Relaxed structures: P63/mmc BN(0001) on F-43m CdS(111)A

12 cells of BN(0001) on 4 of CdS(111)A, with [01-10] along [10-1]; the film is strained by −4.4% and −4.4% in the plane and −2.2% along its normal. The learned potential PET-MAD placed the film on the substrate, for up to three pairs of terminations. DFT then relaxed up to 6 Å on each side of the interface, with the rest of the substrate held and the rest of the film rigid, and the same atoms of each slab alone.

The interface (72 B, 28 Cd, 72 N and 28 S atoms), relaxed in r2SCAN+rVV10:
200
Lattice="8.2902 0 0 -4.1451 7.1795 0 0 0 56" pbc="T T F"
Cd 2.065 1.183 7.409
S 2.071 5.982 8.22
S 0.082 2.341 8.392
S 4.054 2.338 8.378
S -2.074 6.072 8.396
Cd 6.213 3.579 9.024
Cd 2.073 3.782 9.328
Cd 0.167 7.077 9.335
Cd 3.974 7.077 9.337
S -2.073 3.59 11.638
S 2.073 3.593 11.838
S 0.003 7.178 11.842
S 4.143 7.176 11.844
Cd 2.072 1.197 12.62
Cd 6.218 1.197 12.62
Cd 0 4.786 12.62
Cd 4.145 4.786 12.62
S 2.072 1.197 15.159
S 6.218 1.197 15.159
S 0 4.786 15.159
S 4.145 4.786 15.159
Cd 0 2.393 16.005
Cd 4.145 2.393 16.005
Cd -2.073 5.983 16.005
Cd 2.072 5.983 16.005
S 0 2.393 18.543
S 4.145 2.393 18.543
S -2.073 5.983 18.543
S 2.072 5.983 18.543
Cd 0 0 19.389
Cd 4.145 0 19.389
Cd -2.073 3.59 19.389
Cd 2.072 3.59 19.389
S 0 0 21.928
S 4.145 0 21.928
S -2.073 3.59 21.928
S 2.072 3.59 21.928
Cd 2.072 1.197 22.774
Cd 6.218 1.197 22.774
Cd 0 4.786 22.774
Cd 4.145 4.786 22.774
S 2.046 1.201 25.295
S 6.184 1.19 25.296
S -0.025 4.789 25.335
S 4.107 4.788 25.296
Cd 4.119 2.395 26.103
Cd -0.031 2.363 26.164
Cd -2.126 5.998 26.16
Cd 2.069 5.998 26.212
S -0.073 2.171 28.697
S 4.101 2.403 28.68
S -2.346 6.099 28.691
S 2.175 6.079 28.745
Cd -1.973 3.693 28.812
Cd 1.884 3.646 28.905
Cd -0.078 7.032 28.907
N 1.732 3.58 31.645
N -0.337 7.169 31.643
N 1.683 1.157 31.743
N -0.391 4.747 31.718
B 3.087 1.184 31.789
B 1.004 2.368 31.821
B 1.017 4.777 31.806
B -1.072 5.962 31.816
N 3.768 2.362 32.131
B -1.051 3.578 32.143
B 3.082 3.573 32.081
B 1.009 7.159 32.097
N -0.34 2.383 32.224
N 1.689 5.948 32.188
N -2.416 5.972 32.216
B -3.129 7.168 32.152
B 7.244 1.183 32.433
B 5.147 2.366 32.385
B 5.165 4.776 32.416
B 3.075 5.964 32.419
N 5.832 1.157 32.455
N 5.867 3.573 32.453
N 3.756 4.748 32.456
N 3.801 7.165 32.511
N 1.944 3.025 35.109
N -0.13 6.616 35.108
N 1.901 0.607 35.171
B 2.625 1.814 35.207
B 0.54 3.003 35.248
N -0.17 4.2 35.16
B 0.554 5.405 35.217
B -1.533 6.591 35.251
B 4.698 0.612 35.473
N 4 1.817 35.477
B 2.624 4.2 35.486
N 1.925 5.404 35.513
B 0.551 0.611 35.564
N -0.134 1.823 35.595
B -1.521 4.202 35.55
N -2.209 5.411 35.59
B 6.772 1.813 35.824
B 4.688 3.001 35.778
B 4.698 5.402 35.833
B 2.614 6.592 35.799
N 6.049 0.607 35.853
N 6.088 3.021 35.88
N 3.977 4.194 35.853
N 4.016 6.611 35.903
N 0.524 0.64 38.933
B 1.905 0.64 38.934
N 4.669 0.64 38.933
B 6.05 0.64 38.934
B -0.167 1.837 38.934
N 2.596 1.836 38.933
B 3.978 1.837 38.934
N 6.742 1.836 38.933
N 0.524 3.033 38.933
B 1.905 3.033 38.934
N 4.669 3.033 38.933
B 6.05 3.033 38.934
N -1.549 4.229 38.933
B -0.167 4.23 38.934
N 2.596 4.229 38.933
B 3.978 4.23 38.934
B -2.24 5.426 38.934
N 0.524 5.426 38.933
B 1.905 5.426 38.934
N 4.669 5.426 38.933
N -1.549 6.623 38.933
B -0.167 6.623 38.934
N 2.596 6.623 38.933
B 3.978 6.623 38.934
B 0.522 0.641 42.097
N 1.904 0.641 42.097
B 4.667 0.641 42.097
N 6.049 0.641 42.097
N -0.169 1.837 42.097
B 2.594 1.837 42.097
N 3.976 1.837 42.097
B 6.739 1.837 42.097
B 0.522 3.034 42.097
N 1.904 3.034 42.097
B 4.667 3.034 42.097
N 6.049 3.034 42.097
B -1.551 4.231 42.097
N -0.169 4.23 42.097
B 2.594 4.231 42.097
N 3.976 4.23 42.097
N -2.241 5.427 42.097
B 0.522 5.427 42.097
N 1.904 5.427 42.097
B 4.667 5.427 42.097
B -1.551 6.624 42.097
N -0.169 6.624 42.097
B 2.594 6.624 42.097
N 3.976 6.624 42.097
N 0.527 0.614 45.334
B 1.909 0.614 45.334
N 4.672 0.614 45.334
B 6.054 0.614 45.334
B -0.164 1.811 45.334
N 2.599 1.811 45.334
B 3.982 1.811 45.334
N 6.745 1.811 45.334
N 0.527 3.007 45.334
B 1.909 3.008 45.334
N 4.672 3.007 45.334
B 6.054 3.008 45.334
N -1.546 4.204 45.334
B -0.164 4.204 45.334
N 2.599 4.204 45.334
B 3.981 4.204 45.334
B -2.236 5.401 45.334
N 0.527 5.4 45.334
B 1.909 5.401 45.334
N 4.672 5.4 45.334
N -1.546 6.597 45.334
B -0.164 6.597 45.334
N 2.599 6.597 45.334
B 3.982 6.597 45.334
B 0.522 0.641 48.598
N 1.904 0.641 48.593
B 4.667 0.641 48.598
N 6.049 0.641 48.593
N -0.169 1.838 48.593
B 2.594 1.838 48.598
N 3.976 1.838 48.593
B 6.739 1.838 48.598
B 0.522 3.034 48.598
N 1.903 3.034 48.593
B 4.667 3.034 48.598
N 6.049 3.034 48.593
B -1.551 4.231 48.598
N -0.169 4.231 48.593
B 2.594 4.231 48.598
N 3.976 4.231 48.593
N -2.241 5.427 48.593
B 0.522 5.428 48.598
N 1.903 5.427 48.593
B 4.667 5.428 48.598
B -1.551 6.624 48.598
N -0.169 6.624 48.593
B 2.594 6.624 48.598
N 3.976 6.624 48.593

The strained slab of P63/mmc BN(0001) alone (72 B and 72 N atoms), relaxed in r2SCAN+rVV10:
144
Lattice="8.2902 0 0 -4.1451 7.1795 0 0 0 30.24" pbc="T T F"
N 1.605 3.485 6.649
N -0.468 7.074 6.649
B 2.976 1.094 6.74
B 0.905 4.685 6.741
N 1.569 1.071 6.807
N -0.502 4.661 6.806
B 0.895 2.289 6.881
N 3.687 2.296 6.92
B -1.177 5.878 6.881
N 1.616 5.887 6.92
B 2.977 3.494 6.97
B 0.903 7.083 6.97
B -1.164 3.497 7.234
B -3.236 7.086 7.235
N -0.454 2.297 7.277
B 5.033 2.288 7.321
N -2.527 5.886 7.277
B 2.962 5.879 7.321
N 5.714 1.073 7.386
N 3.642 4.662 7.386
B 7.122 1.097 7.457
N 5.749 3.485 7.547
B 5.049 4.686 7.457
N 3.677 7.076 7.547
N 1.891 3.03 10.098
N -0.183 6.619 10.098
B 2.581 1.824 10.192
B 0.508 5.414 10.191
N 1.86 0.619 10.252
B 0.5 3.01 10.319
N -0.211 4.207 10.252
B -1.574 6.601 10.319
B 4.66 0.625 10.399
N 3.975 1.838 10.364
B 2.589 4.217 10.399
N 1.901 5.428 10.363
B 0.513 0.626 10.646
B -1.559 4.215 10.646
N -0.169 1.839 10.702
B 4.646 3.014 10.727
N -2.241 5.428 10.701
B 2.573 6.603 10.727
N 6.006 0.618 10.795
N 3.934 4.208 10.795
B 6.726 1.823 10.862
N 6.036 3.028 10.931
B 4.654 5.413 10.861
N 3.964 6.618 10.931
N 0.493 0.62 13.933
B 1.874 0.621 13.934
N 4.638 0.62 13.933
B 6.019 0.621 13.934
B -0.198 1.817 13.934
N 2.565 1.817 13.933
B 3.947 1.817 13.934
N 6.71 1.817 13.933
N 0.493 3.014 13.933
B 1.874 3.014 13.934
N 4.638 3.014 13.933
B 6.019 3.014 13.934
N -1.58 4.21 13.933
B -0.198 4.21 13.934
N 2.565 4.21 13.933
B 3.947 4.21 13.934
B -2.271 5.407 13.934
N 0.493 5.407 13.933
B 1.874 5.407 13.934
N 4.638 5.407 13.933
N -1.58 6.603 13.933
B -0.198 6.604 13.934
N 2.565 6.603 13.933
B 3.947 6.604 13.934
B 0.491 0.622 17.097
N 1.873 0.622 17.097
B 4.636 0.622 17.097
N 6.018 0.622 17.097
N -0.2 1.818 17.097
B 2.563 1.818 17.097
N 3.945 1.818 17.097
B 6.708 1.818 17.097
B 0.491 3.015 17.097
N 1.872 3.015 17.097
B 4.636 3.015 17.097
N 6.018 3.015 17.097
B -1.582 4.211 17.097
N -0.2 4.211 17.097
B 2.563 4.211 17.097
N 3.945 4.211 17.097
N -2.273 5.408 17.097
B 0.491 5.408 17.097
N 1.873 5.408 17.097
B 4.636 5.408 17.097
B -1.582 6.605 17.097
N -0.2 6.604 17.097
B 2.563 6.605 17.097
N 3.945 6.604 17.097
N 0.496 0.595 20.334
B 1.878 0.595 20.334
N 4.641 0.595 20.334
B 6.023 0.595 20.334
B -0.195 1.792 20.334
N 2.568 1.791 20.334
B 3.95 1.792 20.334
N 6.713 1.791 20.334
N 0.496 2.988 20.334
B 1.878 2.988 20.334
N 4.641 2.988 20.334
B 6.023 2.988 20.334
N -1.577 4.185 20.334
B -0.195 4.185 20.334
N 2.568 4.185 20.334
B 3.95 4.185 20.334
B -2.267 5.382 20.334
N 0.496 5.381 20.334
B 1.878 5.382 20.334
N 4.641 5.381 20.334
N -1.577 6.578 20.334
B -0.195 6.578 20.334
N 2.568 6.578 20.334
B 3.95 6.578 20.334
B 0.491 0.622 23.598
N 1.872 0.622 23.593
B 4.636 0.622 23.598
N 6.017 0.622 23.593
N -0.2 1.818 23.593
B 2.563 1.819 23.598
N 3.945 1.818 23.593
B 6.708 1.819 23.598
B 0.491 3.015 23.598
N 1.872 3.015 23.593
B 4.636 3.015 23.598
N 6.017 3.015 23.593
B -1.582 4.212 23.598
N -0.2 4.212 23.593
B 2.563 4.212 23.598
N 3.945 4.212 23.593
N -2.273 5.408 23.593
B 0.491 5.408 23.598
N 1.872 5.408 23.593
B 4.636 5.408 23.598
B -1.582 6.605 23.598
N -0.2 6.605 23.593
B 2.563 6.605 23.598
N 3.945 6.605 23.593

The interface (72 B, 28 Cd, 72 N and 28 S atoms), relaxed in r2SCAN+rVV10:
200
Lattice="8.2902 0 0 -4.1451 7.1795 0 0 0 56" pbc="T T F"
S 4.142 2.344 7.053
S -2.031 6.013 7.056
S 2.023 6.007 7.054
Cd 4.143 0.003 8.007
Cd 2.458 3.814 8.049
Cd 5.827 3.816 8.043
Cd 4.139 6.735 8.045
S -0.002 0.014 10.536
S -2.066 3.585 10.536
S 2.059 3.585 10.539
S 4.142 0 10.572
Cd 2.086 1.189 11.378
Cd 6.199 1.188 11.377
Cd -0.005 4.804 11.378
Cd 4.142 4.788 11.396
S 2.072 1.197 13.919
S 6.218 1.197 13.919
S 0 4.786 13.919
S 4.145 4.786 13.919
Cd 0 2.393 14.765
Cd 4.145 2.393 14.765
Cd -2.073 5.983 14.765
Cd 2.072 5.983 14.765
S 0 2.393 17.304
S 4.145 2.393 17.304
S -2.073 5.983 17.304
S 2.072 5.983 17.304
Cd 0 0 18.15
Cd 4.145 0 18.15
Cd -2.073 3.59 18.15
Cd 2.072 3.59 18.15
S 0 0 20.688
S 4.145 0 20.688
S -2.073 3.59 20.688
S 2.072 3.59 20.688
Cd 2.072 1.197 21.534
Cd 6.218 1.197 21.534
Cd 0 4.786 21.534
Cd 4.145 4.786 21.534
S 2.072 1.197 24.073
S 6.218 1.197 24.073
S 0 4.786 24.073
S 4.145 4.786 24.073
Cd 0 2.396 24.833
Cd -2.069 5.98 24.828
Cd 2.069 5.98 24.828
Cd 4.146 2.391 25.192
S -0.057 2.396 27.342
S -2.103 5.981 27.332
S 2.032 5.99 27.34
Cd 4.117 7.179 27.595
S 4.096 2.398 27.929
Cd -1.949 3.698 28.534
Cd 1.839 3.701 28.502
Cd -0.037 6.973 28.52
S -0.046 4.786 29.908
N 4.949 3.477 31.951
N 2.844 7.052 31.998
N 4.9 1.043 32.099
B 6.307 1.087 32.088
B 4.224 2.269 32.1
B 4.228 4.67 32.064
N 2.826 4.658 32.199
N -3.332 5.865 32.2
B -4.054 7.063 32.225
N -1.285 2.29 32.299
B 2.142 5.868 32.331
N 2.848 2.274 32.377
B -1.985 3.493 32.377
N 0.761 1.07 32.543
B 2.15 3.476 32.533
B 2.161 1.071 32.597
B 0.079 2.284 32.63
B 0.108 7.068 32.609
B -1.997 5.855 32.664
N 0.825 5.888 32.843
N -1.286 7.065 32.799
N 0.797 3.462 32.946
N -1.341 4.64 32.898
B 0.085 4.676 32.95
N 5.089 2.925 35.423
B 5.779 1.719 35.538
B 3.708 5.306 35.537
N 3.01 6.508 35.455
N 5.065 0.512 35.625
B 3.696 2.909 35.645
N 2.984 4.106 35.627
B 7.855 0.519 35.728
N 7.173 1.732 35.706
B 5.793 4.107 35.737
N 5.104 5.317 35.672
B 1.624 6.492 35.71
B 3.707 0.517 35.972
N 3.022 1.728 35.982
B 1.641 4.109 36.045
B -2.514 6.494 36.028
N 0.919 0.509 36.078
B -0.447 2.904 36.097
N 0.965 5.326 36.131
B 1.632 1.716 36.166
N -1.163 4.097 36.181
N 0.945 2.916 36.298
B -0.437 5.302 36.25
N -1.129 6.509 36.255
B 0.916 0.548 39.295
N 3.68 0.548 39.294
B 5.061 0.548 39.295
N 7.825 0.548 39.294
N 1.607 1.744 39.294
B 2.989 1.745 39.295
N 5.752 1.744 39.294
B 7.134 1.745 39.295
N -0.465 2.941 39.294
B 0.916 2.941 39.295
N 3.68 2.941 39.294
B 5.061 2.941 39.295
B -1.156 4.138 39.295
N 1.607 4.138 39.294
B 2.989 4.138 39.295
N 5.752 4.138 39.294
N -0.465 5.334 39.294
B 0.916 5.335 39.295
N 3.68 5.334 39.294
B 5.061 5.335 39.295
N -2.538 6.531 39.294
B -1.156 6.531 39.295
N 1.607 6.531 39.294
B 2.989 6.531 39.295
N 0.914 0.549 42.458
B 3.678 0.549 42.458
N 5.059 0.549 42.458
B 7.823 0.549 42.458
B 1.605 1.746 42.458
N 2.987 1.746 42.458
B 5.75 1.746 42.458
N 7.132 1.746 42.458
B -0.467 2.942 42.458
N 0.914 2.942 42.458
B 3.678 2.942 42.458
N 5.059 2.942 42.458
N -1.158 4.139 42.458
B 1.605 4.139 42.458
N 2.987 4.139 42.458
B 5.75 4.139 42.458
B -0.467 5.335 42.458
N 0.914 5.335 42.458
B 3.678 5.335 42.458
N 5.06 5.335 42.458
B -2.54 6.532 42.458
N -1.158 6.532 42.458
B 1.605 6.532 42.458
N 2.987 6.532 42.458
B 0.92 0.523 45.695
N 3.683 0.522 45.695
B 5.065 0.523 45.695
N 7.828 0.522 45.695
N 1.61 1.719 45.695
B 2.992 1.719 45.695
N 5.755 1.719 45.695
B 7.137 1.719 45.695
N -0.462 2.915 45.695
B 0.92 2.916 45.695
N 3.683 2.915 45.695
B 5.065 2.916 45.695
B -1.153 4.112 45.695
N 1.61 4.112 45.695
B 2.992 4.112 45.695
N 5.755 4.112 45.695
N -0.462 5.309 45.695
B 0.92 5.309 45.695
N 3.683 5.309 45.695
B 5.065 5.309 45.695
N -2.535 6.505 45.695
B -1.153 6.506 45.695
N 1.61 6.505 45.695
B 2.992 6.506 45.695
N 0.914 0.549 48.955
B 3.678 0.549 48.959
N 5.059 0.549 48.955
B 7.823 0.549 48.959
B 1.605 1.746 48.959
N 2.987 1.746 48.955
B 5.75 1.746 48.959
N 7.132 1.746 48.955
B -0.467 2.943 48.959
N 0.914 2.942 48.955
B 3.678 2.943 48.959
N 5.059 2.942 48.955
N -1.158 4.139 48.955
B 1.605 4.139 48.959
N 2.987 4.139 48.955
B 5.75 4.139 48.959
B -0.467 5.336 48.959
N 0.914 5.336 48.955
B 3.678 5.336 48.959
N 5.059 5.336 48.955
B -2.54 6.532 48.959
N -1.158 6.532 48.955
B 1.605 6.532 48.959
N 2.987 6.532 48.955
